Relaxed point defects in SrSnZnSe4 (Fdd2)

Each is one defect in a periodic cell, named by the atoms that it adds and removes. Nearby atoms may have rearranged, and its site needn't be the most stable one. Unless it was free, the lattice is the bulk crystal's, which may come from another functional.

One Zn vacancy (Se64Sn16Sr16Zn15), relaxed in r2SCAN:
111
Lattice="0 0 13.177 11.0547 10.9371 13.177 -11.0547 10.9371 13.177" pbc="T T T"
Se -0.885 2.744 4.88
Zn -2.774 3.908 6.063
Sr -0.097 0.148 6.576
Sn 2.771 3.863 7.148
Se 0.686 2.839 8.05
Se 2.793 6.2 8.257
Se -2.808 4.604 8.381
Sr 0.046 5.412 9.735
Sr -5.541 5.489 9.864
Se -2.727 6.387 11.235
Se 2.798 4.739 11.41
Se 0.841 8.136 11.489
Se 4.677 8.135 11.53
Se -0.862 2.73 11.55
Se -6.35 8.099 11.65
Zn 2.754 6.973 12.612
Sn 2.772 2.938 13.138
Zn -2.778 2.991 13.126
Sr -5.371 10.845 13.192
Sr 10.945 10.86 13.177
Sn -2.738 6.971 13.691
Se 8.192 11.852 14.511
Se -8.26 10 14.552
Se 0.864 2.625 14.796
Se -2.768 4.694 14.845
Se -0.821 8.187 14.847
Se 2.73 10.285 14.777
Se -2.665 11.551 14.757
Se 2.738 6.309 14.937
Se -4.653 8.182 14.864
Se 6.355 8.212 14.859
Zn 2.771 12.492 15.943
Zn -2.723 9.357 15.954
Sn 2.75 8.393 16.439
Zn 8.268 8.472 16.437
Sn -2.718 13.437 16.426
Sr -0.026 5.455 16.47
Zn -8.309 13.414 16.489
Sn 8.229 12.478 16.95
Sn -8.29 9.461 17.025
Se 2.736 4.528 17.841
Se -2.804 6.117 18.073
Se 0.863 8.155 18.14
Se 4.673 8.162 18.094
Se 8.283 10.204 18.123
Se -4.636 13.701 18.079
Se -0.828 13.702 18.128
Se -6.366 8.258 18.178
Se -8.32 11.69 18.249
Se 6.339 13.688 18.161
Se -2.77 10.076 18.262
Se 2.788 11.833 18.271
Zn 2.781 7.893 19.725
Sr 0.018 10.935 19.722
Sr 5.556 10.925 19.732
Sr -5.49 11.078 19.741
Zn -2.744 13.972 19.706
Sn -2.799 7.995 19.751
Sn 2.777 13.911 19.77
Se 2.795 9.985 21.109
Se -2.745 11.9 21.117
Se -6.166 13.791 21.161
Se -0.859 8.215 21.384
Se 6.382 8.2 21.38
Se 8.261 11.588 21.367
Se 0.853 13.672 21.417
Se -2.679 15.677 21.416
Se -4.687 8.288 21.454
Se 4.665 13.659 21.46
Se 2.741 17.523 21.589
Zn 8.267 9.381 22.532
Se -8.329 11.053 22.6
Sr -5.513 16.331 22.916
Zn -2.741 8.453 23.013
Zn 2.747 13.386 23.028
Sn 8.283 13.458 23.049
Sr -0.028 16.427 23.062
Sn -8.302 8.53 23.245
Sn 2.769 9.359 23.551
Sn -2.763 12.459 23.577
Se 2.734 15.46 24.425
Se -2.813 17.025 24.631
Se -2.698 10.167 24.708
Se 2.738 11.649 24.704
Se -4.692 13.639 24.739
Se -0.836 13.677 24.701
Se 6.362 13.7 24.703
Se 8.226 10.032 24.858
Se 0.839 19.022 24.869
Se -8.278 11.467 24.999
Zn -2.768 14.83 25.817
Sr 0.029 10.905 26.308
Sr 5.446 10.91 26.307
Sn -2.817 18.873 26.338
Zn 2.783 18.822 26.413
Sn 2.761 14.871 26.877
Se -6.409 13.544 28.014
Se 0.848 13.654 28.026
Se 4.69 13.65 27.989
Se -0.892 19.139 28.002
Se -2.734 15.531 28.132
Se 2.793 17.122 28.096
Sr -5.543 16.384 29.631
Sr 0.038 16.405 29.642
Sr 5.541 16.388 29.653
Se -2.722 17.348 31.011
Se 2.794 15.815 31.299
Se 0.821 19.191 31.308
Zn 2.749 18.033 32.404
Sn -2.708 17.961 33.457
Se -0.82 19.215 34.642
